Relaxed structures from a DFT study of these cases:
- H2 adsorbed on methylated amorphous SiO2 (a model of SiOCH), with 2.8 Si-CH3 and 1.4 OH per nm², carrying the product of O-H* + RuCp2 → O-Ru(C5H5)* + CpH
- the reaction Ru(C5H5)* + H2 → RuH(C5H5)* + H* (with that H on an atom that held the fragment) on methylated amorphous SiO2 (a model of SiOCH), with 2.8 Si-CH3 and 1.4 OH per nm², carrying the product of O-H* + RuCp2 → O-Ru(C5H5)* + CpH
- the reaction Ru(C5H5)* + H2 → RuH* + CpH on methylated amorphous SiO2 (a model of SiOCH), with 2.8 Si-CH3 and 1.4 OH per nm², carrying the product of O-H* + RuCp2 → O-Ru(C5H5)* + CpH

They can include metastable forms and reference structures, such as a clean host or a free molecule. Learned potentials proposed many of the starting structures, and made any amorphous part.

A slab (C9H24O56RuSi29), relaxed in r2SCAN+rVV10 with the first 34 atoms held:
119
Lattice="12.0481 0 0 -0.1842 12.0409 0 0 0 27.5" pbc="T T F"
H 6.495 8.504 6
H 1.397 2.37 6.221
H 5.891 4.253 6.189
H 11.44 11.547 6.236
O 0.269 11.59 6.618
O 0.771 2.226 6.933
O 8.161 3.645 7.092
H 10.634 4.226 7.212
Si 6.606 3.958 7.436
Si 6.571 8.685 7.449
Si 0.771 0.764 7.654
O 7.192 10.182 7.744
H 2.94 4.14 7.884
Si 9.444 3.98 8.027
O 5.941 2.668 8.148
O 7.549 7.546 8.092
O 5.076 8.57 8.086
O 2.237 0.405 8.21
O 6.488 5.182 8.481
O 9.145 0.083 8.704
O 11.695 0.874 8.784
O 9.067 5.368 8.81
O 3.884 10.753 8.875
O 9.703 2.679 8.951
Si 7.654 6.183 8.968
Si 7.948 10.878 9
Si 3.326 0.06 9.346
Si 10.2 1.178 9.301
Si 4.285 9.267 9.312
O 8.806 9.659 9.647
O 2.968 8.441 9.835
O 6.863 11.426 10.101
O 5.329 9.28 10.562
O 2.308 11.819 10.685
Si 3.02 4.301 9.333
O 3.011 5.896 9.472
O 4.471 1.166 9.663
Si 5.371 2.514 9.673
O 4.391 3.749 9.989
O 1.813 3.606 10.165
O 7.299 6.465 10.513
Si 2.848 7.025 10.585
O 6.53 2.619 10.826
O 10.325 1.086 10.902
Si 9.203 9.477 11.211
O 1.41 6.791 11.303
O 11.73 3.26 11.531
O 10.682 10.02 11.473
O 4.134 7.034 11.587
Si 1.298 3.319 11.676
O 9.019 7.961 11.717
Si 7.098 11.467 11.714
O 9.041 3.161 11.849
Si 10.466 2.336 11.921
Si 7.674 7.087 11.948
Si 4.973 8.401 11.919
Si 7.589 2.411 12.045
Si 1.997 0.297 12.127
O 7.941 0.843 12.071
O 8.173 10.343 12.094
O 1.976 1.934 12.225
O 0.304 11.849 12.316
O 6.411 7.963 12.517
O 1.672 4.576 12.667
O 5.865 11.269 12.742
Si 1.148 6.129 12.768
Si 11.429 10.618 12.775
O 3.987 9.246 12.879
O 7.99 5.946 13.021
O 2.733 11.609 13.245
O 0.299 9.38 13.267
O 10.751 1.836 13.41
O 11.687 6.136 13.37
O 7.114 2.753 13.559
H 9.266 3.89 13.793
O 1.917 7.178 13.761
O 10.387 11.246 13.856
Si 3.354 10.281 13.955
Si 1.127 8.501 14.346
Si 5.975 11.244 14.406
Si 10.375 0.706 14.515
Si 8.487 5.784 14.565
O 9.193 4.312 14.658
H 7.072 9.102 14.675
H 8.277 10.382 14.733
H 3.351 1.348 14.782
O 6.265 0.72 14.934
O 8.829 1.018 14.891
Si 7.424 1.856 14.93
Si 11.261 6.529 14.933
O 9.671 6.86 14.921
O 2.27 9.505 14.889
O 4.525 10.744 14.946
C 7.27 10.11 15.041
H 2.155 3.691 15.353
H 6.231 5.417 15.432
O 0.027 7.9 15.369
H 11.592 4.21 15.739
C 7.076 6.047 15.711
H 6.754 7.088 15.653
O 11.358 0.835 15.769
C 2.999 1.657 15.753
C 2.365 2.903 16.061
C 11.763 5.216 16.122
H 7.227 10.097 16.133
H 0.775 5.339 16.356
Ru 1.036 1.335 16.458
C 7.238 2.767 16.511
H 6.296 3.315 16.547
H 8.062 3.446 16.711
H 7.339 5.838 16.748
C 3.061 0.882 16.95
H 3.258 11.916 17.023
H 11.209 5.319 17.058
H 7.208 2.013 17.301
C 2.04 2.892 17.457
C 2.474 1.644 18
H 1.516 3.667 17.996
H 2.321 1.311 19.015

A slab (C9H26O56RuSi29), relaxed in r2SCAN+rVV10 with the first 34 atoms held:
121
Lattice="12.0481 0 0 -0.1842 12.0409 0 0 0 27.5" pbc="T T F"
H 6.495 8.504 6
H 1.397 2.37 6.221
H 5.891 4.253 6.189
H 11.44 11.547 6.236
O 0.269 11.59 6.618
O 0.771 2.226 6.933
O 8.161 3.645 7.092
H 10.634 4.226 7.212
Si 6.606 3.958 7.436
Si 6.571 8.685 7.449
Si 0.771 0.764 7.654
O 7.192 10.182 7.744
H 2.94 4.14 7.884
Si 9.444 3.98 8.027
O 5.941 2.668 8.148
O 7.549 7.546 8.092
O 5.076 8.57 8.086
O 2.237 0.405 8.21
O 6.488 5.182 8.481
O 9.145 0.083 8.704
O 11.695 0.874 8.784
O 9.067 5.368 8.81
O 3.884 10.753 8.875
O 9.703 2.679 8.951
Si 7.654 6.183 8.968
Si 7.948 10.878 9
Si 3.326 0.06 9.346
Si 10.2 1.178 9.301
Si 4.285 9.267 9.312
O 8.806 9.659 9.647
O 2.968 8.441 9.835
O 6.863 11.426 10.101
O 5.329 9.28 10.562
O 2.308 11.819 10.685
Si 3.019 4.301 9.332
O 3.004 5.895 9.476
O 4.472 1.166 9.663
Si 5.369 2.515 9.672
O 4.39 3.75 9.989
O 1.811 3.597 10.156
O 7.3 6.467 10.512
Si 2.846 7.027 10.589
O 6.535 2.62 10.818
O 10.328 1.091 10.904
Si 9.204 9.474 11.21
O 1.407 6.798 11.308
O 11.733 3.269 11.532
O 10.686 10.02 11.469
O 4.135 7.034 11.586
Si 1.304 3.319 11.671
O 9.017 7.962 11.719
Si 7.1 11.465 11.713
Si 10.472 2.346 11.917
O 9.043 3.158 11.866
Si 7.668 7.089 11.949
Si 4.968 8.404 11.921
Si 7.584 2.409 12.042
Si 2.006 0.296 12.132
O 7.943 0.843 12.068
O 8.186 10.352 12.095
O 1.973 1.931 12.217
O 0.31 11.844 12.327
O 6.41 7.97 12.516
O 1.681 4.578 12.653
O 5.869 11.258 12.737
Si 1.149 6.126 12.771
Si 11.444 10.602 12.768
O 3.978 9.248 12.874
O 7.979 5.946 13.021
O 2.74 11.607 13.248
O 0.299 9.366 13.268
O 10.777 1.837 13.411
O 11.688 6.123 13.372
O 7.093 2.749 13.55
H 9.243 3.908 13.764
O 1.918 7.168 13.767
O 10.399 11.235 13.864
Si 3.352 10.279 13.965
Si 1.13 8.49 14.356
Si 5.98 11.223 14.402
Si 10.337 0.7 14.461
H 3.589 1.602 14.61
O 9.172 4.303 14.643
Si 8.476 5.783 14.567
H 7.079 9.085 14.681
H 8.287 10.36 14.723
O 6.268 0.7 14.925
O 8.815 1.02 14.864
Si 7.398 1.858 14.923
Si 11.255 6.521 14.935
O 9.665 6.855 14.91
O 2.268 9.498 14.888
O 4.539 10.718 14.944
C 7.28 10.096 15.037
H 2.075 3.747 15.149
H 6.223 5.412 15.443
O 0.017 7.896 15.365
C 3.216 1.881 15.584
C 7.07 6.042 15.718
H 6.745 7.083 15.665
O 11.314 0.866 15.766
H 11.54 4.21 15.78
C 2.418 3.021 15.869
C 11.746 5.22 16.134
H 7.239 10.09 16.13
H 0.765 5.314 16.34
H 11.459 0.088 16.352
Ru 1.402 1.129 16.43
C 7.219 2.757 16.506
H 6.266 3.287 16.548
H 8.031 3.449 16.706
C 3.473 1.154 16.801
H 7.338 5.832 16.754
H 4.077 0.266 16.888
H 11.219 5.364 17.081
H 0.738 11.73 17.167
H 7.201 2 17.295
C 2.074 2.942 17.254
C 2.764 1.819 17.845
H 1.422 3.618 17.789
H 2.724 1.527 18.883
